Relaxed structures from a DFT study of V on Si's site at the single Shockley stacking fault (3,1) on (0001) in SiC (P63mc); 4H polytype

They can include metastable forms, forms that only their symmetry keeps from distorting, and reference structures, such as a clean host or a free molecule. Many lattices were held, and may come from another functional. Learned potentials proposed many of the starting structures, and made any amorphous part.

A periodic cell with the fault and a point defect at one site (144 C, 143 Si and 1 V atoms, charge +1), relaxed in r2SCAN:
288
Lattice="9.2277 -5.3276 0 0 10.6552 0 -1.538 -0.8879 30.2142" pbc="T T T"
Si 4.614 -2.664 0.001
Si 7.69 -2.664 0.001
Si 0 0 0
Si 3.076 0 0.001
Si 6.152 0 0
Si 1.538 2.664 0.001
Si 4.614 2.664 0.001
Si 7.69 2.664 0.001
Si 0 5.328 0.001
Si 3.076 5.328 0
Si 6.152 5.328 0.001
Si 1.538 7.991 0.001
C 4.614 -2.664 1.895
C 7.69 -2.664 1.895
C 0 0 1.894
C 3.076 0 1.895
C 6.152 0 1.894
C 1.538 2.664 1.895
C 4.614 2.664 1.895
C 7.69 2.664 1.895
C 0 5.328 1.895
C 3.076 5.328 1.894
C 6.152 5.328 1.895
C 1.538 7.991 1.895
Si 7.69 -4.44 2.515
Si 3.076 -1.776 2.515
Si 6.152 -1.776 2.515
Si 1.538 0.888 2.515
Si 4.614 0.888 2.515
Si 7.69 0.888 2.515
Si 0 3.552 2.515
Si 3.076 3.552 2.515
Si 6.152 3.552 2.515
Si 1.538 6.215 2.515
Si 4.614 6.215 2.515
Si 0 8.879 2.515
C 7.689 -4.44 4.405
C 3.075 -1.776 4.405
C 6.151 -1.776 4.405
C 1.537 0.887 4.405
C 4.613 0.887 4.405
C 7.689 0.887 4.405
C -0.001 3.551 4.405
C 3.075 3.551 4.405
C 6.151 3.551 4.405
C 1.537 6.215 4.405
C 4.613 6.215 4.405
C -0.001 8.879 4.405
Si 6.151 -3.552 5.03
Si 1.537 -0.889 5.03
Si 4.613 -0.889 5.03
Si 7.689 -0.888 5.031
Si -0.001 1.775 5.03
Si 3.075 1.775 5.03
Si 6.151 1.775 5.03
Si 1.537 4.439 5.03
Si 4.613 4.439 5.03
Si 7.689 4.439 5.03
Si -0.001 7.103 5.03
Si 3.075 7.103 5.031
C 6.151 -3.553 6.928
C 1.537 -0.889 6.928
C 4.613 -0.889 6.928
C 7.688 -0.889 6.928
C -0.001 1.775 6.928
C 3.075 1.775 6.928
C 6.151 1.775 6.928
C 1.537 4.439 6.928
C 4.613 4.439 6.928
C 7.689 4.439 6.928
C -0.001 7.103 6.928
C 3.075 7.102 6.928
Si 7.688 -4.44 7.545
Si 3.075 -1.778 7.544
Si 6.151 -1.777 7.545
Si 1.537 0.887 7.543
Si 4.613 0.887 7.543
Si 7.689 0.887 7.545
Si -0.002 3.551 7.544
Si 3.075 3.551 7.543
Si 6.151 3.551 7.544
Si 1.537 6.215 7.545
Si 4.613 6.215 7.545
Si -0.001 8.878 7.545
C 7.689 -4.44 9.439
C 3.075 -1.778 9.438
C 6.151 -1.777 9.439
C 1.537 0.887 9.438
C 4.614 0.887 9.438
C 7.69 0.888 9.439
C -0.002 3.552 9.438
C 3.075 3.551 9.438
C 6.153 3.552 9.438
C 1.537 6.215 9.44
C 4.614 6.215 9.439
C 0 8.878 9.439
Si 4.613 -2.665 10.063
Si 7.689 -2.664 10.063
Si -0.002 -0.001 10.058
Si 3.075 -0.003 10.055
Si 6.153 -0.001 10.058
Si 1.535 2.664 10.055
Si 4.616 2.665 10.055
Si 7.69 2.663 10.063
Si -0.001 5.327 10.063
Si 3.075 5.328 10.058
Si 6.152 5.328 10.063
Si 1.537 7.99 10.063
C 4.614 -2.665 11.964
C 7.689 -2.663 11.964
C -0.002 -0.001 11.962
C 3.076 -0.003 11.959
C 6.154 -0.001 11.962
C 1.535 2.665 11.959
C 4.617 2.665 11.959
C 7.691 2.664 11.964
C -0.001 5.327 11.964
C 3.076 5.329 11.962
C 6.153 5.327 11.964
C 1.539 7.99 11.964
Si 7.689 -4.438 12.583
Si 3.076 -1.781 12.581
Si 6.151 -1.778 12.582
Si 1.539 0.888 12.553
Si 4.613 0.889 12.553
Si 7.691 0.89 12.582
Si -0.004 3.554 12.581
Si 3.076 3.55 12.553
Si 6.157 3.554 12.581
Si 1.536 6.215 12.583
Si 4.616 6.215 12.583
Si 0.002 8.877 12.583
C 7.69 -4.438 14.476
C 3.077 -1.782 14.475
C 6.153 -1.777 14.476
C 1.509 0.871 14.464
C 4.645 0.871 14.464
C 7.692 0.889 14.476
C -0.004 3.555 14.475
C 3.077 3.586 14.464
C 6.158 3.555 14.475
C 1.538 6.216 14.476
C 4.616 6.216 14.476
C 0.002 8.878 14.476
Si 6.153 -3.551 15.108
Si 1.542 -0.914 15.115
Si 4.612 -0.914 15.114
Si 7.685 -0.885 15.107
Si -0.02 1.791 15.115
V 3.077 1.776 15.102
Si 6.174 1.791 15.114
Si 7.697 4.443 15.107
Si 1.515 4.451 15.115
Si 4.639 4.45 15.114
Si 0.001 7.104 15.108
Si 3.077 7.097 15.107
C 6.153 -3.552 16.992
C 1.538 -0.891 16.994
C 4.617 -0.891 16.993
C 7.69 -0.887 16.992
C -0.003 1.776 16.994
C 3.078 1.776 17.026
C 6.157 1.776 16.993
C 1.538 4.443 16.994
C 4.618 4.443 16.994
C 7.692 4.441 16.992
C 0.002 7.104 16.992
C 3.077 7.102 16.992
Si 4.616 -2.67 17.632
Si 7.685 -2.661 17.632
Si -0.001 -0.001 17.631
Si 3.077 -0.027 17.635
Si 6.156 -0.001 17.631
Si 1.516 2.677 17.635
Si 4.639 2.677 17.635
Si 7.697 2.667 17.632
Si -0.004 5.331 17.632
Si 3.078 5.33 17.631
Si 6.158 5.331 17.632
Si 1.539 7.986 17.632
C 4.615 -2.665 19.517
C 7.69 -2.663 19.517
C 0.001 0 19.515
C 3.077 -0.002 19.517
C 6.153 0 19.516
C 1.538 2.665 19.517
C 4.617 2.665 19.517
C 7.692 2.664 19.517
C 0 5.328 19.517
C 3.077 5.328 19.516
C 6.154 5.328 19.517
C 1.539 7.991 19.517
Si 6.153 -3.552 20.154
Si 1.536 -0.89 20.153
Si 4.618 -0.89 20.153
Si 7.691 -0.888 20.154
Si -0.002 1.774 20.154
Si 3.077 1.776 20.151
Si 6.156 1.774 20.153
Si 1.539 4.443 20.154
Si 4.615 4.443 20.153
Si 7.691 4.44 20.153
Si 0.001 7.103 20.154
Si 3.077 7.104 20.153
C 6.152 -3.552 22.039
C 1.538 -0.888 22.039
C 4.614 -0.888 22.039
C 7.69 -0.888 22.039
C 0.001 1.776 22.039
C 3.077 1.775 22.037
C 6.152 1.775 22.039
C 1.539 4.439 22.039
C 4.614 4.439 22.039
C 7.69 4.439 22.039
C 0 7.103 22.04
C 3.076 7.103 22.039
Si 4.614 -2.664 22.669
Si 7.69 -2.664 22.669
Si 0 0 22.669
Si 3.076 0 22.668
Si 6.152 -0.001 22.669
Si 1.539 2.664 22.668
Si 4.614 2.664 22.668
Si 7.69 2.664 22.669
Si 0 5.328 22.669
Si 3.077 5.328 22.669
Si 6.153 5.328 22.669
Si 1.538 7.991 22.669
C 3.076 0 24.549
C 1.539 2.664 24.549
C 4.614 2.663 24.549
C 4.614 -2.664 24.55
C 7.69 -2.664 24.55
C 0.001 0 24.55
C 6.152 0 24.55
C 7.69 2.664 24.55
C 0.001 5.327 24.55
C 3.076 5.327 24.55
C 6.152 5.327 24.55
C 1.538 7.991 24.55
Si 7.69 -4.44 25.184
Si 3.077 -1.776 25.184
Si 6.152 -1.776 25.184
Si 1.539 0.888 25.184
Si 4.614 0.888 25.184
Si 7.69 0.888 25.184
Si 0.001 3.552 25.184
Si 3.076 3.551 25.184
Si 6.152 3.552 25.184
Si 1.538 6.216 25.184
Si 4.614 6.216 25.184
Si 0 8.879 25.184
C 7.69 -4.44 27.074
C 3.076 -1.776 27.074
C 6.152 -1.776 27.074
C 1.538 0.888 27.074
C 4.614 0.888 27.074
C 7.69 0.888 27.074
C 0.001 3.552 27.074
C 3.076 3.552 27.074
C 6.152 3.552 27.074
C 1.538 6.216 27.074
C 4.614 6.216 27.074
C 0 8.879 27.074
Si 4.614 -2.664 27.699
Si 7.69 -2.664 27.699
Si 0.001 0 27.699
Si 3.076 0 27.699
Si 6.152 0 27.699
Si 1.539 2.664 27.699
Si 4.614 2.664 27.699
Si 7.69 2.664 27.699
Si 0 5.328 27.699
Si 3.076 5.328 27.699
Si 6.152 5.328 27.699
Si 1.539 7.992 27.699
C 4.614 -2.664 29.585
C 7.69 -2.664 29.585
C 0.001 0 29.585
C 3.076 0 29.585
C 6.152 0 29.585
C 1.538 2.664 29.585
C 4.614 2.664 29.585
C 7.69 2.664 29.585
C 0 5.328 29.585
C 3.076 5.328 29.585
C 6.152 5.328 29.585
C 1.538 7.992 29.585

A periodic cell with the fault and a point defect at one site (144 C, 143 Si and 1 V atoms, charge +1), relaxed in r2SCAN:
288
Lattice="9.2277 -5.3276 0 0 10.6552 0 -1.538 -0.8879 30.2142" pbc="T T T"
Si 4.615 -2.664 0.003
Si 7.69 -2.664 0.003
Si 0.001 -0.001 0.003
Si 3.077 -0.001 0.003
Si 6.152 -0.001 0.003
Si 1.539 2.663 0.003
Si 4.615 2.663 0.003
Si 7.691 2.663 0.003
Si 0.001 5.327 0.003
Si 3.077 5.327 0.003
Si 6.153 5.327 0.003
Si 1.539 7.991 0.003
C 4.614 -2.665 1.895
C 7.69 -2.665 1.895
C 0 -0.001 1.895
C 3.076 -0.001 1.895
C 6.152 -0.001 1.895
C 1.538 2.663 1.895
C 4.614 2.663 1.895
C 7.69 2.663 1.895
C 0 5.327 1.895
C 3.076 5.327 1.895
C 6.152 5.327 1.895
C 1.538 7.991 1.895
Si 7.69 -4.441 2.517
Si 3.076 -1.777 2.517
Si 6.152 -1.777 2.517
Si 1.538 0.887 2.517
Si 4.614 0.887 2.517
Si 7.69 0.887 2.517
Si 0 3.551 2.517
Si 3.076 3.551 2.517
Si 6.152 3.551 2.517
Si 1.538 6.215 2.517
Si 4.614 6.215 2.517
Si 0 8.878 2.517
C 7.689 -4.441 4.405
C 3.075 -1.777 4.405
C 6.151 -1.777 4.405
C 1.537 0.887 4.405
C 4.613 0.887 4.405
C 7.689 0.887 4.405
C 0 3.551 4.405
C 3.075 3.551 4.405
C 6.151 3.551 4.405
C 1.537 6.214 4.405
C 4.613 6.214 4.405
C -0.001 8.878 4.405
Si 6.151 -3.553 5.033
Si 1.537 -0.889 5.033
Si 4.613 -0.889 5.033
Si 7.689 -0.889 5.033
Si -0.001 1.775 5.033
Si 3.075 1.775 5.033
Si 6.151 1.775 5.033
Si 1.537 4.438 5.033
Si 4.613 4.438 5.033
Si 7.689 4.438 5.033
Si -0.001 7.102 5.033
Si 3.075 7.102 5.033
C 6.151 -3.553 6.928
C 1.537 -0.889 6.928
C 4.613 -0.889 6.928
C 7.689 -0.889 6.928
C -0.001 1.774 6.928
C 3.075 1.775 6.928
C 6.151 1.774 6.928
C 1.537 4.438 6.928
C 4.613 4.438 6.928
C 7.689 4.438 6.928
C -0.001 7.102 6.928
C 3.075 7.102 6.928
Si 7.689 -4.441 7.547
Si 3.075 -1.777 7.547
Si 6.151 -1.777 7.547
Si 1.537 0.887 7.547
Si 4.613 0.887 7.547
Si 7.689 0.886 7.547
Si -0.001 3.551 7.546
Si 3.075 3.551 7.547
Si 6.151 3.55 7.547
Si 1.537 6.214 7.547
Si 4.613 6.214 7.547
Si -0.001 8.878 7.547
C 7.689 -4.441 9.439
C 3.076 -1.777 9.439
C 6.151 -1.777 9.439
C 1.538 0.887 9.439
C 4.613 0.887 9.439
C 7.689 0.887 9.439
C -0.001 3.551 9.439
C 3.075 3.551 9.439
C 6.151 3.55 9.439
C 1.537 6.214 9.439
C 4.613 6.215 9.439
C -0.001 8.878 9.439
Si 4.614 -2.665 10.063
Si 7.689 -2.664 10.062
Si 0 -0.001 10.061
Si 3.076 -0.001 10.062
Si 6.151 -0.001 10.064
Si 1.538 2.664 10.062
Si 4.613 2.663 10.063
Si 7.689 2.662 10.062
Si 0 5.327 10.063
Si 3.075 5.327 10.064
Si 6.151 5.326 10.062
Si 1.538 7.99 10.062
C 4.614 -2.665 11.963
C 7.69 -2.664 11.962
C 0 -0.001 11.962
C 3.077 -0.001 11.962
C 6.152 -0.001 11.964
C 1.539 2.664 11.962
C 4.614 2.663 11.963
C 7.689 2.662 11.962
C 0 5.327 11.963
C 3.076 5.327 11.964
C 6.151 5.327 11.962
C 1.539 7.99 11.962
Si 7.688 -4.439 12.572
Si 3.077 -1.777 12.575
Si 6.152 -1.776 12.58
Si 1.54 0.888 12.572
Si 4.615 0.887 12.58
Si 7.69 0.887 12.58
Si 0 3.552 12.575
Si 3.077 3.552 12.58
Si 6.152 3.551 12.575
Si 1.538 6.214 12.58
Si 4.613 6.215 12.58
Si 0 8.877 12.572
C 7.689 -4.439 14.471
C 3.079 -1.777 14.474
C 6.152 -1.776 14.476
C 1.542 0.889 14.471
C 4.615 0.888 14.476
C 7.691 0.887 14.476
C 0.001 3.553 14.474
C 3.078 3.552 14.476
C 6.152 3.551 14.474
C 1.539 6.215 14.476
C 4.615 6.216 14.476
C 0.001 8.876 14.471
Si 6.149 -3.55 15.095
Si 1.538 -0.887 15.069
Si 4.616 -0.886 15.096
Si 7.689 -0.888 15.096
Si 0.001 1.774 15.069
Si 3.081 1.778 15.095
Si 6.154 1.774 15.096
Si 1.541 4.439 15.096
Si 4.614 4.441 15.096
Si 7.693 4.44 15.069
Si 0.001 7.098 15.095
Si 3.076 7.102 15.096
C 6.148 -3.549 16.99
C 1.57 -0.905 16.98
C 4.617 -0.887 16.989
C 7.69 -0.888 16.989
C 0.002 1.81 16.979
C 3.082 1.779 16.991
C 6.153 1.774 16.989
C 1.541 4.44 16.989
C 4.614 4.44 16.989
C 7.661 4.422 16.979
C 0.001 7.097 16.99
C 3.077 7.102 16.989
Si 4.61 -2.661 17.625
Si 7.669 -2.653 17.632
V 0.001 0 17.626
Si 3.099 0.014 17.632
Si 6.153 0 17.626
Si 7.692 2.638 17.632
Si 1.562 2.675 17.632
Si 4.621 2.667 17.626
Si 0.001 5.321 17.625
Si 3.077 5.327 17.626
Si 6.132 5.341 17.632
Si 1.538 7.966 17.632
C 4.615 -2.664 19.515
C 7.688 -2.66 19.517
C 0.002 0 19.537
C 3.083 0.001 19.517
C 6.153 0 19.515
C 1.543 2.668 19.517
C 4.616 2.664 19.516
C 7.689 2.658 19.517
C 0.001 5.327 19.515
C 3.077 5.327 19.515
C 6.148 5.328 19.517
C 1.542 7.986 19.517
Si 6.15 -3.55 20.156
Si 1.567 -0.904 20.154
Si 4.621 -0.891 20.154
Si 7.69 -0.882 20.154
Si 0.001 1.807 20.154
Si 3.081 1.778 20.156
Si 6.148 1.771 20.154
Si 1.54 4.446 20.154
Si 4.609 4.437 20.154
Si 7.664 4.424 20.154
Si 0.001 7.099 20.155
Si 3.082 7.099 20.154
C 6.152 -3.552 22.04
C 1.54 -0.889 22.036
C 4.616 -0.889 22.04
C 7.69 -0.888 22.04
C 0.001 1.777 22.036
C 3.077 1.775 22.04
C 6.152 1.775 22.04
C 1.539 4.44 22.04
C 4.614 4.439 22.04
C 7.689 4.438 22.036
C 0.001 7.102 22.04
C 3.077 7.102 22.04
Si 4.614 -2.664 22.672
Si 7.688 -2.662 22.671
Si 0.001 -0.001 22.666
Si 3.08 0.001 22.671
Si 6.153 -0.001 22.672
Si 1.541 2.665 22.671
Si 4.615 2.664 22.672
Si 7.69 2.66 22.671
Si 0.001 5.326 22.672
Si 3.077 5.327 22.672
Si 6.15 5.328 22.671
Si 1.539 7.987 22.671
C 7.691 -2.665 24.55
C 0 -0.001 24.546
C 3.076 -0.001 24.55
C 1.538 2.663 24.55
C 7.69 2.663 24.55
C 6.153 5.326 24.55
C 1.539 7.991 24.55
C 4.615 -2.665 24.551
C 6.152 -0.001 24.551
C 4.614 2.663 24.551
C 0.001 5.327 24.551
C 3.076 5.327 24.551
Si 7.69 -4.441 25.185
Si 3.077 -1.777 25.186
Si 6.152 -1.777 25.187
Si 1.538 0.887 25.185
Si 4.615 0.887 25.187
Si 7.691 0.887 25.187
Si 0.001 3.551 25.186
Si 3.077 3.551 25.187
Si 6.152 3.551 25.186
Si 1.539 6.215 25.187
Si 4.614 6.215 25.187
Si 0.001 8.879 25.185
C 7.691 -4.441 27.074
C 3.076 -1.777 27.074
C 6.153 -1.777 27.075
C 1.538 0.887 27.073
C 4.614 0.887 27.075
C 7.69 0.888 27.075
C 0 3.551 27.074
C 3.076 3.551 27.075
C 6.152 3.551 27.074
C 1.539 6.215 27.075
C 4.615 6.215 27.075
C 0.001 8.879 27.073
Si 4.615 -2.665 27.702
Si 7.69 -2.665 27.702
Si 0.001 -0.001 27.701
Si 3.076 -0.001 27.701
Si 6.152 -0.001 27.702
Si 1.538 2.663 27.701
Si 4.614 2.663 27.702
Si 7.69 2.663 27.701
Si 0.001 5.327 27.702
Si 3.076 5.327 27.702
Si 6.153 5.327 27.702
Si 1.538 7.991 27.702
C 4.615 -2.664 29.585
C 7.691 -2.665 29.585
C 0.001 -0.001 29.585
C 3.077 0 29.585
C 6.153 -0.001 29.585
C 1.539 2.663 29.585
C 4.615 2.663 29.586
C 7.691 2.663 29.585
C 0.001 5.327 29.585
C 3.077 5.327 29.585
C 6.153 5.327 29.585
C 1.539 7.991 29.585

A periodic cell with the fault and a point defect at one site (144 C, 143 Si and 1 V atoms, charge +1), relaxed in r2SCAN:
288
Lattice="9.2277 -5.3276 0 0 10.6552 0 -1.538 -0.8879 30.2142" pbc="T T T"
Si 4.614 -2.664 -0.002
Si 7.69 -2.664 -0.002
Si 0 0 -0.002
Si 3.077 0 -0.002
Si 6.152 0 -0.002
Si 1.538 2.664 -0.002
Si 4.614 2.664 -0.002
Si 7.69 2.664 -0.002
Si 0.001 5.328 -0.002
Si 3.076 5.328 -0.002
Si 6.152 5.328 -0.002
Si 1.538 7.992 -0.002
C 4.614 -2.664 1.894
C 7.69 -2.664 1.894
C 0.001 0 1.895
C 3.077 0 1.895
C 6.153 0 1.895
C 1.539 2.664 1.894
C 4.615 2.664 1.894
C 7.69 2.664 1.894
C 0.001 5.328 1.894
C 3.077 5.328 1.895
C 6.152 5.328 1.895
C 1.539 7.991 1.894
Si 7.69 -4.44 2.513
Si 3.076 -1.776 2.513
Si 6.152 -1.776 2.513
Si 1.538 0.888 2.512
Si 4.614 0.888 2.513
Si 7.69 0.888 2.513
Si 0 3.552 2.512
Si 3.077 3.552 2.513
Si 6.152 3.552 2.513
Si 1.538 6.215 2.513
Si 4.614 6.215 2.513
Si 0.001 8.879 2.512
C 7.69 -4.44 4.405
C 3.076 -1.777 4.405
C 6.152 -1.776 4.405
C 1.538 0.887 4.405
C 4.614 0.888 4.405
C 7.69 0.888 4.406
C 0 3.552 4.405
C 3.076 3.551 4.405
C 6.152 3.551 4.405
C 1.538 6.215 4.405
C 4.614 6.215 4.406
C 0 8.878 4.405
Si 6.152 -3.552 5.029
Si 1.538 -0.889 5.028
Si 4.614 -0.889 5.029
Si 7.689 -0.888 5.029
Si 0 1.776 5.028
Si 3.076 1.775 5.028
Si 6.152 1.776 5.03
Si 1.538 4.439 5.029
Si 4.614 4.439 5.029
Si 7.69 4.439 5.029
Si 0 7.102 5.029
Si 3.076 7.103 5.029
C 6.151 -3.552 6.929
C 1.537 -0.889 6.929
C 4.614 -0.889 6.929
C 7.689 -0.888 6.929
C -0.001 1.775 6.929
C 3.076 1.775 6.929
C 6.152 1.776 6.93
C 1.537 4.439 6.929
C 4.614 4.439 6.929
C 7.689 4.439 6.929
C -0.001 7.102 6.929
C 3.075 7.102 6.929
Si 7.688 -4.441 7.542
Si 3.076 -1.778 7.542
Si 6.151 -1.777 7.546
Si 1.537 0.887 7.537
Si 4.615 0.887 7.542
Si 7.689 0.887 7.546
Si -0.001 3.552 7.542
Si 3.076 3.552 7.542
Si 6.151 3.551 7.546
Si 1.538 6.215 7.546
Si 4.613 6.215 7.546
Si -0.001 8.877 7.542
C 7.687 -4.439 9.44
C 3.076 -1.779 9.44
C 6.151 -1.776 9.441
C 1.538 0.887 9.445
C 4.616 0.889 9.44
C 7.689 0.887 9.441
C -0.003 3.552 9.44
C 3.078 3.553 9.44
C 6.152 3.551 9.441
C 1.538 6.215 9.441
C 4.614 6.215 9.44
C 0 8.876 9.44
Si -0.009 -0.005 10.043
Si 3.084 -0.005 10.043
Si 1.538 2.673 10.043
Si 4.616 -2.666 10.066
Si 7.687 -2.663 10.065
Si 6.154 -0.001 10.067
Si 4.616 2.665 10.066
Si 7.688 2.662 10.067
Si -0.001 5.33 10.066
Si 3.076 5.33 10.067
Si 6.149 5.326 10.067
Si 1.538 7.988 10.066
C 4.615 -2.667 11.965
C 7.685 -2.662 11.964
C -0.043 -0.025 11.951
C 3.119 -0.025 11.951
C 6.155 0 11.965
C 1.538 2.714 11.951
C 4.619 2.666 11.964
C 7.688 2.66 11.965
C -0.002 5.33 11.965
C 3.078 5.331 11.965
C 6.148 5.328 11.965
C 1.538 7.986 11.964
Si 7.665 -4.426 12.602
Si 3.076 -1.804 12.602
Si 6.147 -1.774 12.594
V 1.538 0.888 12.551
Si 4.639 0.902 12.602
Si 7.69 0.887 12.596
Si -0.024 3.566 12.602
Si 3.101 3.566 12.602
Si 6.157 3.554 12.594
Si 1.538 6.209 12.595
Si 4.614 6.216 12.596
Si 0 8.851 12.602
C 7.686 -4.439 14.48
C 3.079 -1.78 14.48
C 6.151 -1.775 14.479
C 1.539 0.888 14.483
C 4.619 0.888 14.48
C 7.69 0.888 14.48
C -0.002 3.556 14.48
C 3.079 3.556 14.48
C 6.153 3.553 14.479
C 1.538 6.215 14.479
C 4.614 6.216 14.48
C -0.002 8.875 14.48
Si 6.147 -3.549 15.114
Si 1.538 -0.912 15.109
Si 4.617 -0.889 15.113
Si 7.685 -0.884 15.114
Si -0.021 1.788 15.109
Si 3.098 1.789 15.109
Si 6.158 1.779 15.114
Si 1.538 4.443 15.112
Si 4.619 4.444 15.114
Si 7.688 4.438 15.113
Si 0 7.097 15.114
Si 3.077 7.097 15.114
C 6.152 -3.551 16.993
C 1.538 -0.887 16.988
C 4.614 -0.888 16.992
C 7.689 -0.887 16.994
C 0.001 1.776 16.988
C 3.075 1.776 16.988
C 6.153 1.777 16.993
C 1.538 4.44 16.992
C 4.615 4.441 16.993
C 7.69 4.44 16.992
C 0 7.103 16.993
C 3.076 7.103 16.993
Si 4.614 -2.664 17.63
Si 7.687 -2.662 17.629
Si -0.001 -0.001 17.627
Si 3.077 0 17.627
Si 6.151 0.001 17.63
Si 1.538 2.666 17.627
Si 4.617 2.666 17.629
Si 7.69 2.664 17.63
Si 0 5.328 17.63
Si 3.076 5.327 17.63
Si 6.152 5.328 17.63
Si 1.538 7.988 17.629
C 4.613 -2.664 19.516
C 7.69 -2.664 19.514
C 0 0 19.513
C 3.075 0 19.513
C 6.151 0 19.516
C 1.537 2.663 19.513
C 4.613 2.664 19.514
C 7.689 2.664 19.516
C 0 5.328 19.516
C 3.075 5.327 19.516
C 6.151 5.328 19.516
C 1.538 7.992 19.514
Si 6.151 -3.552 20.15
Si 1.538 -0.888 20.149
Si 4.613 -0.888 20.15
Si 7.689 -0.888 20.15
Si 0 1.776 20.149
Si 3.075 1.776 20.149
Si 6.151 1.776 20.15
Si 1.537 4.44 20.15
Si 7.689 4.44 20.149
Si 0 7.104 20.15
Si 3.076 7.103 20.15
Si 4.613 4.44 20.15
C 6.151 -3.552 22.037
C 1.537 -0.888 22.036
C 4.613 -0.888 22.037
C 7.689 -0.888 22.037
C -0.001 1.775 22.037
C 3.075 1.775 22.036
C 6.151 1.776 22.037
C 1.537 4.439 22.037
C 4.613 4.439 22.038
C 7.689 4.439 22.037
C -0.001 7.103 22.037
C 3.075 7.103 22.037
Si 4.613 -2.664 22.665
Si 7.689 -2.664 22.665
Si 0 0 22.665
Si 3.075 0 22.665
Si 6.151 0 22.665
Si 1.537 2.663 22.665
Si 4.613 2.663 22.665
Si 7.689 2.664 22.665
Si -0.001 5.327 22.665
Si 3.075 5.327 22.665
Si 6.151 5.327 22.665
Si 1.537 7.991 22.665
C 4.613 -2.664 24.549
C 7.689 -2.665 24.549
C -0.001 -0.001 24.548
C 3.075 -0.001 24.549
C 6.151 -0.001 24.549
C 1.537 2.663 24.549
C 4.613 2.663 24.549
C 7.689 2.663 24.549
C -0.001 5.327 24.549
C 3.075 5.327 24.549
C 6.151 5.327 24.549
C 1.537 7.991 24.549
Si 7.689 -4.44 25.181
Si 3.075 -1.776 25.181
Si 6.151 -1.776 25.181
Si 1.537 0.887 25.181
Si 4.613 0.887 25.181
Si 7.689 0.887 25.181
Si -0.001 3.551 25.181
Si 3.075 3.551 25.181
Si 6.151 3.551 25.181
Si 1.537 6.215 25.181
Si 4.613 6.215 25.181
Si -0.001 8.879 25.181
C 7.689 -4.44 27.073
C 3.076 -1.776 27.073
C 6.151 -1.776 27.073
C 1.537 0.888 27.073
C 4.614 0.888 27.073
C 7.689 0.888 27.073
C 0 3.551 27.073
C 3.075 3.551 27.073
C 6.151 3.551 27.073
C 1.538 6.215 27.073
C 4.613 6.215 27.073
C 0 8.879 27.073
Si 4.614 -2.664 27.696
Si 7.689 -2.664 27.696
Si 0 0 27.696
Si 3.076 0 27.696
Si 6.152 0 27.696
Si 1.538 2.663 27.696
Si 4.613 2.663 27.696
Si 7.689 2.664 27.696
Si 0 5.327 27.696
Si 3.076 5.327 27.696
Si 6.151 5.327 27.696
Si 1.538 7.991 27.696
C 4.614 -2.664 29.585
C 7.69 -2.664 29.584
C 0.001 0 29.585
C 3.077 0 29.584
C 6.152 0 29.585
C 1.539 2.664 29.585
C 4.614 2.664 29.585
C 7.69 2.664 29.584
C 0.001 5.328 29.585
C 3.076 5.328 29.585
C 6.152 5.328 29.584
C 1.539 7.992 29.585
